Relaxed crystal structures

Ca10Al6Si13N30 (P1), relaxed in r2SCAN:
{"group": "P1", "cell": {"a": 5.025, "b": 5.619, "c": 24.46, "alpha": 84.85, "beta": 89.87, "gamma": 90.02}, "sites": [["Ca", "1a", 0, 0, 0], ["Ca", "1a", 0.0052, 0.1808, 0.6017], ["Ca", "1a", 0.0013, 0.7305, 0.3729], ["Ca", "1a", 0.4627, 0.0035, 0.2176], ["Ca", "1a", 0.504, 0.2263, 0.8038], ["Ca", "1a", 0.5022, 0.6344, 0.0114], ["Ca", "1a", 0.5102, 0.8162, 0.6018], ["Ca", "1a", 0.4942, 0.3952, 0.3962], ["Ca", "1a", 0.9844, 0.4304, 0.2159], ["Ca", "1a", 1.0006, 0.6101, 0.8048], ["Al", "1a", 0.0319, 0.0472, 0.8743], ["Al", "1a", 0.5303, 0.7881, 0.7336], ["Al", "1a", 0.5253, 0.1208, 0.076], ["Al", "1a", 0.5331, 0.3172, 0.6716], ["Al", "1a", 0.5332, 0.7241, 0.8772], ["Al", "1a", 0.528, 0.8916, 0.4711], ["Si", "1a", 0.0191, 0.9275, 0.1348], ["Si", "1a", 0.0296, 0.5126, 0.9386], ["Si", "1a", 0.0273, 0.4359, 0.077], ["Si", "1a", 0.04, 0.1071, 0.7321], ["Si", "1a", 0.0415, 0.6285, 0.6716], ["Si", "1a", 0.0331, 0.6798, 0.5321], ["Si", "1a", 0.0338, 0.2016, 0.4719], ["Si", "1a", 0.4908, 0.9509, 0.3344], ["Si", "1a", 0.497, 0.4998, 0.2795], ["Si", "1a", 0.5169, 0.5961, 0.1392], ["Si", "1a", 0.5252, 0.2023, 0.9362], ["Si", "1a", 0.528, 0.3683, 0.5325], ["Si", "1a", 0.9773, 0.2507, 0.3345], ["N", "1a", -0.007, 0.303, 0.4057], ["N", "1a", 0.3151, 0.2385, 0.3122], ["N", "1a", 0.3433, 0.7444, 0.2981], ["N", "1a", 0.3644, 0.8722, 0.12], ["N", "1a", 0.3765, 0.6049, 0.6832], ["N", "1a", 0.3754, 0.0878, 0.7185], ["N", "1a", 0.3708, 0.4848, 0.9257], ["N", "1a", 0.3667, 0.4082, 0.0943], ["N", "1a", 0.3753, 0.6486, 0.5207], ["N", "1a", 0.3731, 0.1828, 0.4897], ["N", "1a", 0.3938, 0.0238, 0.8896], ["N", "1a", 0.4548, 0.8381, 0.4021], ["N", "1a", 0.4871, 0.0718, 0.002], ["N", "1a", 0.4887, 0.4892, 0.2071], ["N", "1a", 0.5034, 0.6554, 0.8049], ["N", "1a", 0.5083, 0.2462, 0.599], ["N", "1a", 0.8064, 0.014, 0.3204], ["N", "1a", 0.8089, 0.489, 0.3058], ["N", "1a", 0.8673, 0.2545, 0.9208], ["N", "1a", 0.8608, 0.636, 0.1182], ["N", "1a", 0.8759, 0.4093, 0.5156], ["N", "1a", 0.8965, 0.836, 0.7127], ["N", "1a", 0.8995, 0.3442, 0.6884], ["N", "1a", 0.8962, 0.7449, 0.8968], ["N", "1a", 0.8984, 0.1472, 0.0831], ["N", "1a", 0.8908, 0.922, 0.4938], ["N", "1a", 0.9626, 0.0135, 0.1959], ["N", "1a", 0.9865, 0.1507, 0.8001], ["N", "1a", 0.9894, 0.724, 0.6018], ["N", "1a", 0.9958, 0.5585, 0.0083]]}

NaSbN2 (I-42d), relaxed in r2SCAN:
{"group": "I-42d", "cell": {"a": 5.535, "c": 8.049}, "sites": [["Sb", "4a", 0, 0, 0], ["Na", "4b", 0, 0, 0.5], ["N", "8d", 0.1827, 0.25, 0.125]]}

Li4SbN3 (Ibca), relaxed in r2SCAN:
{"group": "Ibca", "cell": {"a": 4.862, "b": 9.831, "c": 14.318}, "sites": [["Sb", "8e", 0, 0.25, 0.0849], ["Li", "8e", 0, 0.25, 0.2756], ["Li", "8c", 0.0839, 0, 0.25], ["Li", "16f", 0.0074, 0.9618, 0.089], ["N", "8d", 0.25, 0.1356, 0], ["N", "16f", 0.8088, 0.1186, 0.1651]]}

Li4AsN3 (Ibca), relaxed in r2SCAN:
{"group": "Ibca", "cell": {"a": 4.722, "b": 9.524, "c": 13.44}, "sites": [["As", "8e", 0, 0.25, 0.0829], ["Li", "8e", 0, 0.25, 0.2767], ["Li", "8c", 0.118, 0, 0.25], ["Li", "16f", 0.0195, 0.9603, 0.085], ["N", "8d", 0.25, 0.1508, 0], ["N", "16f", 0.8339, 0.1226, 0.1589]]}

LiAsN2 (I-42d), relaxed in r2SCAN:
{"group": "I-42d", "cell": {"a": 4.702, "c": 7.85}, "sites": [["As", "4a", 0, 0, 0], ["Li", "4b", 0, 0, 0.5], ["N", "8d", 0.1987, 0.25, 0.125]]}

LiSbN2 (I-42d), relaxed in r2SCAN:
{"group": "I-42d", "cell": {"a": 4.81, "c": 9.125}, "sites": [["Sb", "4a", 0, 0, 0], ["Li", "4b", 0, 0, 0.5], ["N", "8d", 0.2298, 0.25, 0.125]]}

AsN (P213), relaxed in r2SCAN:
{"group": "P2_13", "cell": {"a": 4.802}, "sites": [["As", "4a", 0.0277, 0.0277, 0.0277], ["N", "4a", 0.6151, 0.6151, 0.6151]]}

SiPN3 (Cc), relaxed in r2SCAN:
{"group": "Cc", "cell": {"a": 9.121, "b": 5.26, "c": 4.677, "beta": 89.47}, "sites": [["Si", "4a", 0.174, 0.1619, 0.28], ["P", "4a", 0.843, 0.1605, 0.2686], ["N", "4a", 0.2246, 0.1332, 0.6356], ["N", "4a", 0.7926, 0.1159, 0.612], ["N", "4a", 1.0031, 0.233, 0.2099]]}

Sb2B3N3Te3 (P321), relaxed in r2SCAN:
{"group": "P321", "cell": {"a": 4.324, "c": 14.886}, "sites": [["Te", "1a", 0, 0, 0], ["Sb", "2d", "1/3", "2/3", 0.1332], ["Te", "2d", "1/3", "2/3", 0.754], ["B", "3f", 0.3333, 0, 0.5], ["N", "3f", 0.6667, 0, 0.5]]}

Ba2AsN3 (Cmcm), relaxed in r2SCAN:
{"group": "Cmcm", "cell": {"a": 12.246, "b": 6.362, "c": 5.795}, "sites": [["Ba", "8g", 0.1499, 0.2642, 0.25], ["As", "4c", 0, 0.8185, 0.25], ["N", "4a", 0, 0, 0], ["N", "8g", 0.1282, 0.6898, 0.25]]}

Ca2AsN3 (Cmc21), relaxed in r2SCAN:
{"group": "Cmc2_1", "cell": {"a": 11.108, "b": 6.412, "c": 5.074}, "sites": [["Ca", "8b", 0.1606, 0.3289, 0], ["As", "4a", 0, 0.1589, 0.5382], ["N", "8b", 0.1367, 0.299, 0.4847], ["N", "4a", 0, 0.1017, 0.8955]]}
